Relaxed structures: amorphous SiO2/HfO2 with an oxide layer of 75% Mg and 25% In

Each slab has the added oxide between SiO2 below and HfO2 above. Learned potentials melted, quenched and relaxed it. DFT then relaxed only its middle, for up to 12 steps.

A slab (Hf24In2Mg6O105Si24), relaxed in r2SCAN:
161
Lattice="10.5 0 0 0 10.5 0 0 0 28" pbc="T T F"
O 4.816 9.271 5.076
O 5.303 1.534 5.203
O 2.946 6.941 5.3
O 7.318 10.379 5.288
O 1.127 8.597 5.39
O 5.71 4.229 5.504
Si 5.718 0.02 5.65
O 1.994 0.681 5.72
O 5.503 6.865 5.784
Si 4.252 7.87 5.792
O 0.053 6.23 5.867
O 7.854 5.862 6.002
Si 1.434 7.113 5.985
O 9.991 10.393 5.994
Si 5.011 2.874 6.085
O 3.381 3.003 6.051
O 0.699 2.908 6.16
Si 1.025 9.971 6.219
Si 8.499 0.38 6.3
O 8.59 2.023 6.277
Si 6.28 5.552 6.291
Si 2.096 2.129 6.476
Si 9.253 5.872 6.835
Si 9.8 2.844 7.007
O 5.594 0.103 7.273
O 3.852 8.416 7.259
O 9.397 4.352 7.373
O 5.571 2.79 7.629
O 1.685 7.072 7.605
O 1.512 9.627 7.749
O 8.112 10.235 7.743
O 6.005 5.307 7.892
O 2.183 1.842 8.08
O 9.069 6.907 8.098
Si 2.499 8.381 8.141
O 10.091 1.973 8.344
Si 6.66 10.375 8.455
Si 5.738 3.947 8.768
O 6.165 9.085 9.248
Si 0.971 1.914 9.251
O 6.692 1.037 9.528
O 7.202 3.567 9.474
Si 8.814 6.882 9.67
O 2.628 8.352 9.754
O 4.611 3.806 9.903
O 7.253 6.999 10.096
O 0.946 0.65 10.164
O 0.919 3.254 10.267
O 9.611 8.204 10.345
Si 7.33 2.221 10.391
O 9.277 5.59 10.496
Si 6.391 8.279 10.603
Mg 0.982 9.46 10.72
O 8.757 1.708 10.97
O 4.952 7.892 11.177
O 3.779 1.649 11.302
Si 4.73 2.951 11.323
Si 3.362 8.154 11.287
O 6.286 2.476 11.598
O 7.413 8.982 11.686
O 2.879 9.647 11.835
Si 0.68 3.462 11.865
Si 8.959 8.528 11.863
O 2.633 7.002 12.049
Si 8.834 5.516 12.088
O 9.839 9.893 12.196
Si 9.48 1.066 12.297
Si 3.79 0.446 12.47
O 4.53 4.009 12.496
O 9.836 4.276 12.512
O 7.373 5.087 12.543
O 0.338 1.96 12.551
O 9.138 7.099 12.62
O 1.888 4.045 12.708
O 5.252 10.364 12.686
Mg 3.306 5.466 13.006
O 8.551 1.309 13.563
O 3.052 1.146 13.744
Mg 6.752 0.391 13.833
Hf 6.033 4.34 13.914
O 4.983 6.042 14.131
Mg 1.901 2.728 14.228
Mg 9.208 3.092 14.38
O 5.789 2.125 14.455
Mg 5.362 8.07 14.748
O 7.044 9.195 14.898
O 7.641 4.006 15.054
O 4.12 9.613 15.198
O 0.367 3.253 15.338
O 3.428 3.318 15.292
Hf 4.304 1.328 15.49
O 9.047 7.846 16.738
O 2.623 0.62 16.759
O 2.107 5.516 16.844
O 5.51 7.963 16.782
Hf 7.381 9.086 16.849
O 9.051 10.487 16.849
O 5.666 0.128 16.895
O 5.583 5.228 16.887
O 2.04 8.343 16.995
In 7.386 4.163 17.109
Hf 3.786 4.256 17.062
O 9.277 5.073 17.074
Hf 0.564 4.111 17.163
In 0.159 9.11 17.176
Hf 3.837 9.284 17.161
O 4.823 2.502 17.287
O 2.334 3.192 18.009
O 0.03 2.386 18.091
O 7.49 2.368 18.108
Hf 9.055 1.131 18.485
Hf 5.762 1.248 18.515
Hf 1.973 1.334 18.476
Hf 5.595 6.641 18.451
Hf 9.079 6.587 18.452
Hf 2.065 6.759 18.51
O 7.328 7.739 18.53
O 3.865 7.799 18.685
O 0.27 7.713 18.769
O 0.404 0.002 18.899
O 3.87 0.185 18.925
O 3.892 5.258 18.932
O 7.347 10.43 18.936
O 0.469 5.23 18.979
O 7.334 5.252 18.967
O 2.124 1.171 20.597
O 5.62 1.168 20.599
O 9.124 1.167 20.604
O 2.126 6.421 20.605
O 5.622 6.417 20.608
O 9.121 6.417 20.608
O 2.119 3.894 20.8
O 5.62 3.893 20.799
O 9.125 3.89 20.799
O 2.12 9.146 20.803
O 5.623 9.14 20.798
O 9.121 9.141 20.794
Hf 0.372 5.006 21.092
Hf 3.87 5.008 21.093
Hf 7.374 5.007 21.09
Hf 0.37 10.257 21.084
Hf 3.873 10.255 21.085
Hf 7.371 10.256 21.085
Hf 2.121 2.418 22.185
Hf 5.62 2.42 22.183
Hf 9.122 2.421 22.186
Hf 2.121 7.671 22.189
Hf 5.623 7.669 22.19
Hf 9.122 7.673 22.187
O 0.379 1.125 22.558
O 3.873 1.125 22.557
O 7.365 1.128 22.555
O 0.37 3.565 22.618
O 3.867 3.565 22.613
O 7.373 3.567 22.61
O 0.378 6.378 22.561
O 3.872 6.375 22.567
O 7.373 6.377 22.563
O 0.367 8.818 22.612
O 3.873 8.815 22.611
O 7.372 8.819 22.611

A slab (Hf24In2Mg6O105Si24), relaxed in r2SCAN:
161
Lattice="10.5 0 0 0 10.5 0 0 0 28" pbc="T T F"
O 3.835 1.949 5.102
O 5.42 7.312 5.101
O 4.566 9.791 5.184
O 4.214 4.76 5.349
O 7.179 9.641 5.263
O 2.009 0.063 5.536
O 2.869 7.014 5.64
O 0.617 8.298 5.593
O 9.753 10.49 5.594
Si 3.579 0.453 5.745
O 0.619 5.64 5.728
Si 5.799 8.831 5.667
Si 4.319 6.324 5.844
Si 3.627 3.347 5.948
O 7.817 1.751 5.952
Si 8.202 0.136 6.074
O 2.006 3.444 6.126
Si 0.658 9.84 6.09
O 9.778 3.491 6.236
Si 1.352 7.005 6.189
Si 0.667 4.243 6.558
Si 8.435 2.931 6.936
O 3.978 0.544 7.323
O 4.425 3.103 7.344
O 5.976 8.555 7.26
O 4.625 6.351 7.447
O 7.401 4.099 7.459
O 0.725 9.852 7.699
O 8.092 10.269 7.669
O 1.272 7.04 7.822
Si 4.677 1.736 8.182
O 0.771 4.534 8.157
O 8.822 2.155 8.303
Si 5.634 7.336 8.273
O 6.238 1.427 8.506
Si 7.788 0.97 8.717
O 6.863 6.361 8.723
Si 6.977 4.748 8.848
Si 1.516 5.755 9.106
Si 0.831 9.726 9.316
O 5.593 4.234 9.456
O 4.824 7.986 9.491
O 2.675 4.305 9.592
O 3.993 2.185 9.652
O 2.348 9.311 9.733
O 10.143 8.749 9.815
O 8.223 4.651 9.907
O 0.456 0.688 10.047
O 2.526 6.732 9.999
Si 4.14 3.832 10.102
O 8.207 0.704 10.221
O 0.302 5.484 10.246
Mg 1.653 2.39 10.258
Si 3.338 8.104 10.314
O 10.181 2.856 10.577
Si 9.701 4.381 10.661
Si 9.564 1.161 11.107
Mg 7.82 6.344 11.079
O 7.777 8.283 11.072
Si 9.336 8.707 11.236
O 4.331 4.268 11.657
O 3.903 8.349 11.77
O 6.172 6.198 11.971
O 10.012 7.435 11.987
Mg 5.855 8.286 11.97
O 9.61 10.134 11.993
O 2.014 2.096 12.068
O 9.19 5.009 12.096
O 8.857 1.946 12.374
Si 5.367 5.029 12.713
Si 9.883 6.195 13.019
O 6.311 9.675 13.345
In 7.626 0.753 13.41
Si 2.479 1.847 13.55
O 6.128 3.921 13.587
O 3.744 0.813 13.764
O 0.697 5.807 13.83
O 4.409 5.816 13.833
Mg 2.466 5.134 13.914
O 8.78 6.589 14.132
O 3.045 3.288 14.178
O 0.348 8.663 14.439
O 1.335 1.286 14.574
Hf 4.88 10.09 14.793
O 6.151 1.286 14.995
In 4.977 3.013 15.04
O 4.454 8.147 15.025
O 8.701 0.776 15.225
Hf 0.044 10.394 15.209
Si 4.414 6.59 15.334
Hf 9.969 7.279 15.568
O 2.995 5.894 15.775
O 5.496 6.182 16.505
O 3.954 0.127 16.572
O 9.473 9.057 16.59
Hf 7.357 1.23 16.811
O 3.704 3.056 16.828
O 6.452 3.151 16.811
O 0.612 6.22 16.878
O 6.476 9.891 16.88
O 1.142 10.338 16.872
O 1.103 3.031 17.025
O 8.46 6.634 16.951
Hf 2.428 1.35 17.318
Hf 2.135 4.776 17.278
Mg 7.35 4.98 17.253
Mg 7.699 8.385 17.517
O 9.062 1.373 17.89
O 3.84 8.276 18.231
O 8.998 4.498 18.303
Hf 4.918 9.957 18.354
Hf 10.197 2.922 18.511
Hf 5.052 3.076 18.458
O 3.667 4.962 18.523
Hf 4.876 6.647 18.522
Hf 10.415 9.677 18.468
Hf 9.921 6.416 18.556
O 6.312 1.331 18.733
O 3.767 1.288 18.797
O 6.216 4.804 18.911
O 1.047 8.174 18.933
O 6.272 8.178 18.907
O 9.029 8.247 18.946
O 1.038 1.225 18.957
O 0.98 4.771 18.974
O 5.129 2.999 20.576
O 10.383 2.983 20.577
O 5.132 6.489 20.576
O 10.387 6.486 20.579
O 5.131 9.987 20.569
O 10.38 9.992 20.572
O 2.408 2.993 20.776
O 7.657 2.993 20.771
O 2.411 6.49 20.772
O 7.662 6.487 20.765
O 2.408 9.992 20.764
O 7.654 9.989 20.775
Hf 1.292 1.241 21.058
Hf 6.545 1.241 21.058
Hf 1.295 4.742 21.063
Hf 6.541 4.742 21.061
Hf 1.295 8.242 21.056
Hf 6.544 8.236 21.057
Hf 3.879 2.993 22.162
Hf 9.129 2.988 22.16
Hf 3.88 6.492 22.161
Hf 9.128 6.487 22.159
Hf 3.878 9.991 22.152
Hf 9.131 9.988 22.157
O 5.171 1.243 22.524
O 10.422 1.236 22.531
O 5.173 4.744 22.536
O 10.421 4.737 22.533
O 5.172 8.242 22.528
O 10.422 8.243 22.525
O 2.731 1.24 22.583
O 7.982 1.242 22.585
O 2.731 4.744 22.593
O 7.981 4.742 22.587
O 2.731 8.245 22.583
O 7.982 8.234 22.585

A slab (Hf24In2Mg6O105Si24), relaxed in r2SCAN:
161
Lattice="10.5 0 0 0 10.5 0 0 0 28" pbc="T T F"
O 3.696 0.195 5.304
O 1.957 2.213 5.342
O 0.95 10.071 5.391
O 6.264 9.827 5.504
O 7.103 7.134 5.678
O 8.821 9.131 5.687
Si 2.177 0.62 5.764
O 6.562 4.452 5.772
O 9.173 5.46 5.768
O 1.336 4.87 5.858
O 0.394 7.495 6.019
O 3.919 3.954 6.117
Si 7.304 8.705 6.132
Si 5.102 0.3 6.16
Si 2.313 3.588 6.208
Si 7.601 5.665 6.215
Si 10.387 9.056 6.175
O 5.554 1.892 6.28
Si 0.138 5.901 6.369
Si 5.445 3.518 6.574
O 2.238 0.575 7.373
O 4.855 10.169 7.645
O 6.982 8.707 7.746
O 10.259 9.547 7.718
O 2.057 3.175 7.756
O 7.612 5.646 7.837
O 0.058 5.784 7.983
O 5.776 3.847 8.164
Si 1.889 1.726 8.44
O 4.657 7.613 8.55
Si 5.565 8.991 8.51
O 0.335 1.472 8.836
Si 6.919 4.729 8.968
O 1.966 7.27 8.999
Si 10.296 10.442 9.046
Si 0.539 6.493 9.351
O 3.066 1.661 9.508
Si 3.423 7.405 9.631
O 8.815 0.081 9.725
O 6.103 5.751 9.93
O 9.89 7.403 9.886
O 7.965 4.024 10.004
O 5.754 9.562 10.021
O 0.805 9.843 10.199
O 0.977 5.316 10.422
O 3.562 5.786 10.353
O 4.863 3.485 10.716
Mg 8.227 7.319 10.689
O 3.499 8.66 10.656
Si 3.714 2.314 10.823
Si 5.035 5.096 10.971
Si 4.611 9.795 11.2
Si 8.378 0.09 11.324
Si 2.233 4.91 11.309
O 4.301 0.906 11.44
O 2.494 3.298 11.359
Si 8.172 4.279 11.656
O 8.094 8.977 11.678
Si 0.684 9.978 11.807
O 7.247 1 11.886
O 8.104 5.891 11.962
O 9.84 0.376 12.141
O 9.59 3.677 12.228
O 5.208 5.758 12.363
O 6.927 3.784 12.555
O 5.093 9.209 12.618
O 2.042 10.213 12.611
O 2.541 5.539 12.703
O 0.304 8.603 12.729
Mg 6.532 2.005 13.448
In 8.792 8.532 13.558
O 2.888 8.018 13.681
Si 10.023 3.859 13.807
Hf 6.643 5.638 13.8
Si 4.477 8.455 13.925
Si 1.471 8.918 13.982
O 0.411 5.217 14.078
O 4.662 2.077 14.424
O 5.268 7.175 14.413
O 0.302 2.648 14.513
O 8.035 6.964 14.538
O 8.63 4.386 14.59
Hf 2.212 6.03 14.618
Mg 3.157 0.734 14.837
O 7.971 1.884 14.794
Mg 9.757 0.89 14.882
O 0.877 7.641 14.952
O 1.301 10.202 14.958
O 4.315 9.53 15.132
O 5.948 4.497 15.203
O 8.765 9.626 15.241
Mg 9.585 6.012 15.271
O 2.654 4.332 15.616
Hf 4.556 3.29 16.001
Hf 8.145 3.16 16.282
O 2.859 1.877 16.479
O 2.916 6.901 16.508
O 9.786 1.844 16.694
O 6.268 2.451 16.845
Hf 1.122 3.052 16.772
O 10.046 4.437 16.761
O 9.689 7.089 16.819
O 6.373 7.653 16.973
Mg 1.035 8.253 17.046
Hf 4.37 8.497 17.008
Hf 8.292 8.6 16.96
O 2.603 9.312 17.57
O 4.673 4.861 17.733
O 7.774 4.858 17.701
O 10.114 9.448 17.687
O 5.031 10.158 17.793
O 7.76 10.222 17.964
O 1.647 4.298 18.21
Hf 6.286 6.059 18.247
In 2.956 0.688 18.288
Hf 6.271 1.112 18.342
Hf 2.889 5.808 18.279
Hf 9.715 5.802 18.305
Hf 9.652 0.709 18.361
O 1.012 1.722 18.604
O 1.044 6.927 18.701
O 8.108 2.086 18.815
O 8.14 7.18 18.82
O 4.479 7.26 18.774
O 4.512 2.025 18.864
O 2.803 0.75 20.434
O 6.308 0.751 20.434
O 9.806 0.75 20.435
O 2.811 6.001 20.434
O 6.312 6.001 20.431
O 9.808 6 20.433
O 2.812 3.278 20.634
O 6.313 3.279 20.631
O 9.811 3.278 20.632
O 2.811 8.53 20.628
O 6.309 8.528 20.626
O 9.811 8.528 20.628
Hf 1.06 2.166 20.92
Hf 4.563 2.168 20.919
Hf 8.061 2.166 20.92
Hf 1.061 7.417 20.916
Hf 4.56 7.417 20.914
Hf 8.06 7.416 20.913
Hf 2.812 4.752 22.021
Hf 6.313 4.756 22.018
Hf 9.811 4.752 22.02
Hf 2.809 10.004 22.019
Hf 6.309 10.001 22.018
Hf 9.809 10.003 22.019
O 1.058 0.798 22.393
O 4.557 0.799 22.39
O 8.059 0.799 22.395
O 1.06 3.606 22.448
O 4.564 3.608 22.445
O 8.062 3.609 22.445
O 1.061 6.048 22.389
O 4.563 6.049 22.388
O 8.06 6.052 22.391
O 1.059 8.857 22.441
O 4.56 8.857 22.442
O 8.058 8.858 22.438

A slab (Hf24In2Mg6O105Si24), relaxed in r2SCAN:
161
Lattice="10.5 0 0 0 10.5 0 0 0 28" pbc="T T F"
O 8.274 3.358 5.015
O 6.327 1.685 5.096
O 5.627 4.313 5.33
O 10.084 5.055 5.424
O 4.597 10.316 5.456
O 1.891 0.118 5.555
Si 6.782 3.162 5.587
O 0.167 2.249 5.729
Si 9.652 3.538 5.871
O 1.067 7.062 5.877
O 9.02 7.674 5.896
O 9.786 10.264 5.856
Si 5.993 0.391 6.024
O 7.184 9.766 5.959
O 3.271 8.268 6.096
O 3.303 5.57 6.172
Si 10.114 6.482 6.234
Si 3.222 9.884 6.177
Si 0.534 0.724 6.259
Si 8.67 9.215 6.387
Si 4.653 4.762 6.596
Si 2.508 6.942 6.589
O 6.888 3.154 7.215
O 4.352 3.371 7.433
O 5.704 0.952 7.548
O 9.363 3.619 7.454
O 5.41 5.811 7.562
O 3.261 10.345 7.729
O 9.987 6.098 7.827
O 0.81 0.624 7.888
Si 5.638 2.513 8.021
O 8.748 9.251 8.008
O 2.224 7.022 8.181
Si 9.175 4.836 8.493
O 6.569 7.898 8.506
Si 2.168 0.381 8.778
O 7.698 5.417 8.757
Si 6.348 6.304 8.762
Si 7.679 8.888 9.165
O 5.779 2.759 9.585
Si 2.039 7.795 9.617
O 1.792 9.427 9.563
O 2.492 1.661 9.687
O 6.847 10.126 9.79
O 9.912 4.487 9.931
O 5.613 6.039 10.153
O 1.993 4.328 10.303
O 0.872 6.838 10.293
O 8.475 8.158 10.393
O 3.314 7.614 10.597
Si 0.695 5.275 10.718
O 8.68 1.085 10.887
Si 2.41 2.831 10.851
Si 7.319 0.366 11.164
Si 5.511 2.797 11.178
Mg 9.789 2.448 11.44
O 3.917 2.89 11.466
O 6.139 1.395 11.735
Si 5.997 5.755 11.685
O 6.226 4.139 11.807
O 1.257 2.46 11.919
Si 8.128 8.081 11.984
Si 3.761 7.75 12.149
O 7.184 6.738 12.155
O 0.346 5.217 12.283
O 7.394 9.585 12.285
O 4.653 6.265 12.494
O 4.645 8.991 12.479
O 9.334 7.924 13.025
O 2.58 7.296 13.184
O 9.307 2.623 13.275
Mg 0.643 6.774 13.637
In 0.63 3.576 13.794
Mg 5.864 9.853 13.761
O 4.659 4.081 14.242
Hf 3.586 5.719 14.306
O 1.779 5.101 14.541
O 6.807 1.046 14.562
O 6.686 8.165 14.868
Hf 8.672 1.789 14.989
O 8.895 5.662 15.004
In 8.717 7.756 15.105
Hf 5.557 2.652 15.223
O 7.54 3.407 15.336
O 4.552 9.442 15.277
O 0.254 2.292 15.366
O 0.281 7.715 15.363
O 4.003 1.527 15.668
O 4.342 6.856 15.755
Si 5.354 8.165 15.814
Mg 2.961 10.309 15.931
Si 8.238 4.701 16.094
O 9.149 1.04 16.826
O 7.136 5.417 17.032
O 5.329 3.304 17.091
O 9.303 3.89 17.069
O 8.873 8.744 17.105
O 1.942 0.983 17.25
O 2.202 8.915 17.177
O 2.092 3.508 17.344
Hf 0.381 7.682 17.388
O 5.67 8.254 17.411
Hf 0.287 2.268 17.462
Hf 3.648 2.223 17.596
Mg 3.523 7.4 17.84
O 1.756 6.355 17.876
O 9.506 6.425 18.12
Mg 7.627 7.3 18.098
O 6.987 0.545 18.375
Hf 8.798 10.244 18.549
O 3.999 0.556 18.632
O 4.106 5.738 18.638
Hf 5.8 4.661 18.799
O 0.11 0.797 18.918
Hf 2.285 4.762 18.887
Hf 5.601 9.763 18.912
Hf 1.983 10.081 18.856
Hf 8.873 4.74 18.965
O 0.29 3.672 19.236
O 0.406 8.738 19.184
O 3.846 3.335 19.338
O 7.36 3.376 19.317
O 7.2 5.94 19.42
O 3.723 8.669 19.364
O 7.394 8.761 19.38
O 2.071 4.609 20.976
O 5.572 4.614 20.977
O 9.064 4.614 20.978
O 2.071 9.858 20.971
O 5.572 9.862 20.973
O 9.062 9.863 20.972
O 2.074 2.083 21.167
O 5.576 2.085 21.172
O 9.074 2.087 21.17
O 2.074 7.332 21.169
O 5.574 7.335 21.173
O 9.072 7.335 21.17
Hf 0.324 3.198 21.458
Hf 3.824 3.199 21.458
Hf 7.324 3.203 21.461
Hf 0.324 8.447 21.454
Hf 3.825 8.447 21.455
Hf 7.323 8.452 21.458
Hf 2.074 0.611 22.554
Hf 5.575 0.612 22.558
Hf 9.073 0.613 22.556
Hf 2.074 5.862 22.559
Hf 5.575 5.863 22.562
Hf 9.072 5.864 22.561
O 0.322 4.568 22.929
O 3.824 4.567 22.932
O 7.321 4.57 22.94
O 0.321 9.817 22.924
O 3.823 9.817 22.927
O 7.322 9.819 22.934
O 0.325 1.758 22.983
O 3.823 1.758 22.984
O 7.325 1.76 22.985
O 0.324 7.01 22.984
O 3.823 7.01 22.986
O 7.325 7.011 22.987

A slab (Hf24In2Mg6O105Si24), relaxed in r2SCAN:
161
Lattice="10.5 0 0 0 10.5 0 0 0 29" pbc="T T F"
O 10.432 10.447 5.377
O 2.629 0.649 5.477
O 0.204 5.222 5.475
O 7.85 9.579 5.5
O 2.8 4.302 5.594
O 0.784 2.546 5.655
O 5.471 4.987 5.706
O 8.093 5.905 5.665
O 9.876 7.841 5.828
O 6.049 7.687 5.859
O 5.212 10.276 5.873
Si 1.084 0.961 5.958
Si 1.238 4.073 6.056
Si 9.383 9.387 6.07
O 4.524 2.376 6.19
Si 6.55 6.152 6.173
Si 9.622 6.257 6.175
Si 4.026 0.804 6.346
Si 4.257 4.004 6.289
Si 6.425 9.243 6.258
O 1.032 0.646 7.546
O 1.184 4.244 7.668
O 9.28 9.691 7.675
O 4.113 4.438 7.847
O 6.723 6.075 7.767
O 9.85 6.064 7.794
O 3.598 0.367 7.879
O 6.734 9.429 7.86
Si 8.024 10.09 8.623
Si 2.177 0.593 8.668
O 7.815 1.216 8.714
Si 0.467 5.274 8.688
O 5.628 2.714 8.993
Si 4.722 4.034 9.262
O 1.681 6.131 9.305
O 3.58 7.91 9.307
Si 6.753 6.188 9.374
O 2.191 1.973 9.482
Si 6.969 2.161 9.687
O 1.848 9.935 9.714
O 7.951 3.389 9.911
O 10.289 4.537 9.949
O 5.702 5.113 9.932
O 6.187 7.596 9.93
O 8.145 5.948 10.143
O 8.215 9.634 10.154
O 3.504 4.021 10.299
Si 2.517 7.078 10.252
Si 4.731 7.915 10.464
Si 8.809 4.541 10.605
Si 2.718 2.704 10.829
O 6.5 1.465 11.081
O 1.481 7.901 11.162
Si 1.391 9.522 11.201
O 4.79 9.262 11.328
O 3.954 1.809 11.409
O 3.804 6.763 11.354
O 10.42 10.002 11.513
Si 8.815 9.671 11.676
O 1.644 3.033 11.893
Si 5.334 1.637 12.178
O 8.87 4.185 12.176
O 2.451 10.091 12.311
O 8.52 8.375 12.503
O 8.378 0.5 12.589
Si 3.993 9.671 12.692
Mg 0.083 3.346 12.803
O 4.925 0.422 13.244
O 5.78 2.778 13.256
Mg 7.51 3.771 13.532
Mg 3.98 6.542 13.574
O 0.037 1.484 13.747
O 3.904 8.476 13.724
Si 9.012 0.935 14.022
O 5.544 5.58 14.069
O 0.685 7.538 14.091
Mg 9.367 8.247 14.19
O 0.347 4.345 14.381
O 8.235 2.217 14.66
Mg 2.195 8.506 14.75
O 9.009 10.139 15.035
In 4.838 2.268 15.053
O 2.88 2.844 15.116
Hf 1.407 1.598 15.256
Hf 0.623 5.939 15.315
O 2.797 6.541 15.259
O 2.369 10.384 15.331
O 7.515 4.523 15.361
Si 6.005 5.176 15.529
O 9.282 7.036 15.682
O 5.024 4.075 16.279
O 10.279 1.853 16.529
O 4.784 1.036 16.702
Hf 8.665 3.209 16.655
O 6.172 6.277 16.713
O 9.848 4.943 16.862
O 1.692 8.395 16.965
O 4.304 8.492 16.993
In 8.303 10.302 17.035
O 1.926 5.039 17.111
O 7.437 8.45 17.223
O 2.168 1.542 17.29
O 7.415 1.712 17.341
Mg 3.162 3.355 17.311
Hf 8.265 6.434 17.258
Hf 3.063 6.843 17.263
Hf 3.203 10.2 17.313
O 7.583 4.437 17.962
O 9.978 10.194 18.255
Hf 0.551 1.544 18.513
Hf 5.816 8.347 18.459
Hf 5.754 1.358 18.559
Hf 0.492 4.867 18.584
Hf 5.798 4.96 18.646
O 4.519 6.533 18.639
O 9.804 6.856 18.587
Hf 0.514 8.467 18.608
O 9.826 3.127 18.652
O 4.82 3.163 18.72
O 4.62 10.226 18.812
O 1.843 6.791 18.994
O 1.908 10.115 19.024
O 7.121 10.272 19.046
O 1.855 3.275 19.062
O 7.118 6.735 19.156
O 5.88 8.494 20.539
O 0.652 1.353 20.678
O 5.949 5.004 20.676
O 0.685 5.051 20.658
O 0.661 8.449 20.7
O 6.014 1.507 20.824
O 3.28 5.01 20.826
O 3.203 8.472 20.767
O 3.22 1.354 20.913
Hf 2.38 3.218 21.054
O 8.475 4.711 21.116
Hf 2.173 6.673 21.073
Hf 2.091 10.169 21.137
Hf 7.206 10.167 21.06
Hf 7.416 6.537 21.244
O 8.451 8.563 21.287
O 8.525 1.079 21.712
Hf 7.327 3.016 22.202
Hf 4.69 8.445 22.181
Hf 10.054 4.896 22.3
Hf 4.809 5.146 22.335
Hf 10.112 8.238 22.338
Hf 4.742 1.259 22.434
Hf 10.287 1.559 22.433
O 3.966 3.223 22.505
O 1.05 3.222 22.58
O 0.859 6.649 22.642
O 6.038 6.975 22.618
O 5.985 9.982 22.63
O 3.546 6.763 22.671
O 3.435 10.106 22.743
O 8.919 6.589 22.761
O 0.458 10.133 22.786
O 9.137 3.168 23.142
O 6.498 4.502 23.122
O 6.267 1.949 23.442

A slab (Hf24In2Mg6O105Si24), relaxed in r2SCAN:
161
Lattice="10.5 0 0 0 10.5 0 0 0 28" pbc="T T F"
O 8.019 7.15 5.06
O 6.321 9.27 5.166
O 5.318 6.712 5.312
O 8.17 0.663 5.516
O 4.869 4.063 5.453
Si 6.573 7.713 5.638
O 5.598 1.404 5.687
O 0.346 6.641 5.707
O 3.066 2.214 5.865
Si 6.651 0.181 5.952
O 2.818 5.676 5.959
O 0.367 1.914 6.104
Si 4.449 5.534 6.053
Si 9.285 6.987 6.099
Si 4.62 2.615 6.185
O 8.524 3.012 6.285
Si 9.27 1.555 6.381
O 1.88 10.378 6.431
Si 1.857 1.486 6.663
Si 1.638 6.504 6.709
O 9.398 8.479 6.751
O 8.886 5.684 6.981
O 2.342 7.92 7.029
O 6.735 7.722 7.258
Si 8.494 4.187 7.397
O 4.791 5.529 7.648
O 6.513 10.289 7.551
O 9.37 0.597 7.704
Si 1.972 9.331 7.664
O 4.869 2.918 7.787
Si 9.541 9.507 8.007
O 7.057 4.287 8.098
O 1.124 5.967 8.176
O 2.27 1.735 8.25
O 9.59 3.572 8.425
Si 5.484 4.293 8.442
Si 6.81 8.898 8.368
O 0.569 9.319 8.5
O 3.149 9.835 8.656
O 8.342 9.013 8.988
Si 2.946 0.791 9.375
O 5.826 8.536 9.555
Si 1.027 5.942 9.772
O 4.41 1.238 9.874
Si 9.641 3.774 10.04
O 5.221 4.388 9.975
O 9.981 5.425 10.23
O 7.147 0.875 10.255
O 2.088 4.888 10.387
O 1.996 0.773 10.673
O 8.264 3.325 10.746
O 1.187 7.296 10.659
Si 5.612 0.833 10.838
O 0.372 3.061 10.827
O 3.778 7.891 10.979
Si 5.298 8.414 11.069
Si 7.592 2.001 11.412
Si 1.472 3.994 11.622
O 5.323 9.951 11.631
Mg 4.805 3.828 11.678
Si 2.362 7.799 11.737
O 5.938 2.169 11.788
O 6.238 7.482 11.978
Si 1.906 0.325 12.228
O 2.804 3.257 12.239
O 1.82 9.229 12.221
Mg 9.762 6.257 12.315
O 8.333 1.391 12.635
O 0.705 4.939 12.669
O 8.017 5.747 12.902
O 3.25 0.83 13.043
O 0.657 0.885 13.041
O 5.383 5.072 12.959
Si 6.467 6.254 13.05
O 2.45 6.92 13.039
Mg 9.439 0.161 13.405
Si 3.228 2.367 13.627
O 4.617 2.905 14.119
O 10.015 7.106 14.205
Hf 1.43 6.019 14.52
O 6.162 6.658 14.576
O 2.087 2.474 14.725
In 8.768 5.069 14.949
O 10.05 9.975 15.088
O 0.209 4.536 15.235
Hf 5.165 4.617 15.162
O 3.043 5.081 15.156
O 7.053 4.144 15.365
In 0.869 1.016 15.456
Hf 9.812 8.216 16.039
Mg 1.866 3.808 16.14
Mg 3.864 9.858 16.096
O 1.213 7.122 16.24
O 7.887 8.802 16.222
Mg 6.68 7.247 16.273
O 2.076 10.234 16.486
O 5.184 8.631 16.637
O 8.561 6.316 16.735
O 5.08 0.677 16.793
O 8.282 0.981 17.039
O 4.78 3.447 16.984
O 5.154 6.103 17.044
O 1.296 2.209 17.212
Hf 6.782 10.097 17.321
O 1.584 4.885 17.79
O 0.161 8.708 17.887
Hf 1.466 6.86 18.225
Hf 4.695 1.848 18.329
Hf 1.447 10.197 18.43
O 7.045 3.726 18.506
O 9.701 3.685 18.503
Hf 5.014 4.773 18.533
Hf 8.443 5.317 18.541
Hf 4.801 7.827 18.473
O 2.827 8.572 18.467
Hf 8.438 2.09 18.583
O 6.428 8.884 18.805
Hf 1.342 3.264 18.88
O 3.1 0.827 19.035
O 6.554 1.14 19.014
O 10.342 1.102 19.107
O 3.427 3.375 19.062
O 3.455 6.222 19.072
O 6.568 6.196 19.108
O 10.182 6.302 19.104
O 1.432 4.826 20.718
O 4.928 4.827 20.721
O 8.437 4.83 20.721
O 1.428 10.077 20.713
O 4.938 10.078 20.714
O 8.432 10.079 20.713
O 1.436 2.105 20.901
O 4.931 2.106 20.907
O 8.434 2.105 20.907
O 1.433 7.351 20.911
O 4.933 7.354 20.909
O 8.431 7.354 20.909
Hf 3.182 0.988 21.192
Hf 6.682 0.988 21.195
Hf 10.184 0.986 21.194
Hf 3.182 6.235 21.203
Hf 6.681 6.238 21.201
Hf 10.182 6.235 21.203
Hf 1.435 3.57 22.299
Hf 4.931 3.571 22.302
Hf 8.435 3.571 22.3
Hf 1.432 8.821 22.298
Hf 4.933 8.822 22.297
Hf 8.432 8.825 22.298
O 3.182 2.418 22.727
O 6.682 2.424 22.723
O 10.186 2.421 22.72
O 3.178 4.861 22.677
O 6.683 4.864 22.671
O 10.187 4.863 22.678
O 3.185 7.671 22.729
O 6.681 7.674 22.727
O 10.181 7.674 22.726
O 3.18 10.112 22.66
O 6.684 10.117 22.669
O 10.181 10.115 22.668
